Relaxed structures from a DFT study of gaseous P(SiH3)2; name: bis(silyl)phosphorus

They can include metastable forms and fragments. An ion may have rearranged or come apart. Learned potentials proposed many of the starting structures.

The neutral form of P(SiH3)2 (6 H, 1 P and 2 Si atoms, doublet), relaxed in ωB97X-D3(BJ):
9
pbc="F F F"
P -1.569 0.423 -0.123
Si 0.188 0.509 -1.498
H -0.26 0.668 -2.903
H 1.011 -0.722 -1.388
H 1.025 1.675 -1.118
Si -0.313 -0.476 1.489
H -0.977 -0.331 2.806
H -0.128 -1.918 1.191
H 1.024 0.172 1.545

The cation of P(SiH3)2 (6 H, 1 P and 2 Si atoms, charge +1, singlet), relaxed in ωB97X-D3(BJ):
9
pbc="F F F"
P -0.578 0.971 0.137
Si 0.619 -0.017 -1.543
H -0.14 -1.196 -1.991
H 1.877 -0.349 -0.848
H 0.763 1.03 -2.566
Si -0.29 -0.211 1.845
H -1.352 -0.412 2.842
H -1.965 0.846 -0.059
H 1.067 -0.662 2.183

The anion of P(SiH3)2 (6 H, 1 P and 2 Si atoms, charge -1, singlet), relaxed in ωB97X-D3(BJ):
9
pbc="F F F"
P -1.337 0.878 0.311
Si -0.924 -1.249 0.148
H -2.165 -2.066 0.373
H 0.069 -1.829 1.12
H -0.402 -1.743 -1.175
Si 0.738 1.371 -0.104
H 1.771 0.852 0.861
H 1.292 0.928 -1.432
H 0.959 2.857 -0.101
